Relaxed crystal structures

AcPd2Bi2 (P21/m), relaxed in r2SCAN+rVV10:
{"group": "P2_1/m", "cell": {"a": 4.888, "b": 4.829, "c": 10.723, "beta": 90.86}, "sites": [["Ac", "2e", 0.2318, 0.25, 0.2356], ["Pd", "2e", 0.2496, 0.25, 0.6265], ["Pd", "2e", 0.8098, 0.25, 0.0025], ["Bi", "2e", 0.2967, 0.25, 0.8767], ["Bi", "2e", 0.7478, 0.25, 0.5011]]}

CaAcHg2 (Fm-3m), relaxed in r2SCAN+rVV10:
{"group": "Fm-3m", "cell": {"a": 7.776}, "sites": [["Ca", "4a", 0, 0, 0], ["Ac", "4b", 0.5, 0.5, 0.5], ["Hg", "8c", 0.25, 0.25, 0.25]]}

AcIr2Al5 (Immm), relaxed in r2SCAN+rVV10:
{"group": "Immm", "cell": {"a": 4.128, "b": 7.309, "c": 10.063}, "sites": [["Ac", "2a", 0, 0, 0], ["Ir", "4j", 0.5, 0, 0.2646], ["Al", "2d", 0.5, 0, 0.5], ["Al", "8l", 0, 0.1872, 0.3364]]}

AcPtGe3 (I4mm), relaxed in r2SCAN+rVV10:
{"group": "I4mm", "cell": {"a": 4.586, "c": 9.91}, "sites": [["Ac", "2a", 0, 0, 0], ["Pt", "2a", 0, 0, 0.3494], ["Ge", "2a", 0, 0, 0.6019], ["Ge", "4b", 0, 0.5, 0.2431]]}

NaAc3Se4 (Pm-3m), relaxed in r2SCAN+rVV10:
{"group": "Pm-3m", "cell": {"a": 6.25}, "sites": [["Na", "1a", 0, 0, 0], ["Ac", "3c", 0, 0.5, 0.5], ["Se", "1b", 0.5, 0.5, 0.5], ["Se", "3d", 0.5, 0, 0]]}

NaAc3Se4 (Cmmm), relaxed in r2SCAN+rVV10:
{"group": "Cmmm", "cell": {"a": 12.482, "b": 8.813, "c": 4.432}, "sites": [["Na", "2a", 0, 0, 0], ["Ac", "2b", 0.5, 0, 0], ["Ac", "4f", 0.25, 0.25, 0.5], ["Se", "4g", 0.2449, 0, 0], ["Se", "4j", 0, 0.245, 0.5]]}

AcHgTl (P63/mmc), relaxed in r2SCAN+rVV10:
{"group": "P6_3/mmc", "cell": {"a": 5.53, "c": 6.848}, "sites": [["Ac", "2c", "1/3", "2/3", 0.25], ["Hg", "2d", "1/3", "2/3", 0.75], ["Tl", "2a", 0, 0, 0]]}

AcHgTl (P63mc), relaxed in r2SCAN+rVV10:
{"group": "P6_3mc", "cell": {"a": 5.044, "c": 8.179}, "sites": [["Ac", "2a", 0, 0, 0.25], ["Hg", "2b", "1/3", "2/3", 0.4513], ["Tl", "2b", "1/3", "2/3", 0.0371]]}

AcHgTl (P63mc), relaxed in PBEsol:
{"group": "P6_3mc", "cell": {"a": 5.033, "c": 8.068}, "sites": [["Ac", "2a", 0, 0, 0.25], ["Hg", "2b", "1/3", "2/3", 0.4509], ["Tl", "2b", "1/3", "2/3", 0.0361]]}
